Relaxed crystal structures

CaBe2Si2 (I4/mmm), relaxed in PBEsol:
{"group": "I4/mmm", "cell": {"a": 3.919, "c": 9.577}, "sites": [["Ca", "2a", 0, 0, 0], ["Be", "4d", 0, 0.5, 0.25], ["Si", "4e", 0, 0, 0.3762]]}

MgIr2Si2 (I4/mmm), relaxed in PBEsol:
{"group": "I4/mmm", "cell": {"a": 4.046, "c": 9.558}, "sites": [["Mg", "2a", 0, 0, 0], ["Ir", "4d", 0, 0.5, 0.25], ["Si", "4e", 0, 0, 0.379]]}

NaPd2Si2 (I4/mmm), relaxed in PBEsol:
{"group": "I4/mmm", "cell": {"a": 4.122, "c": 9.803}, "sites": [["Na", "2a", 0, 0, 0], ["Pd", "4d", 0, 0.5, 0.25], ["Si", "4e", 0, 0, 0.38]]}
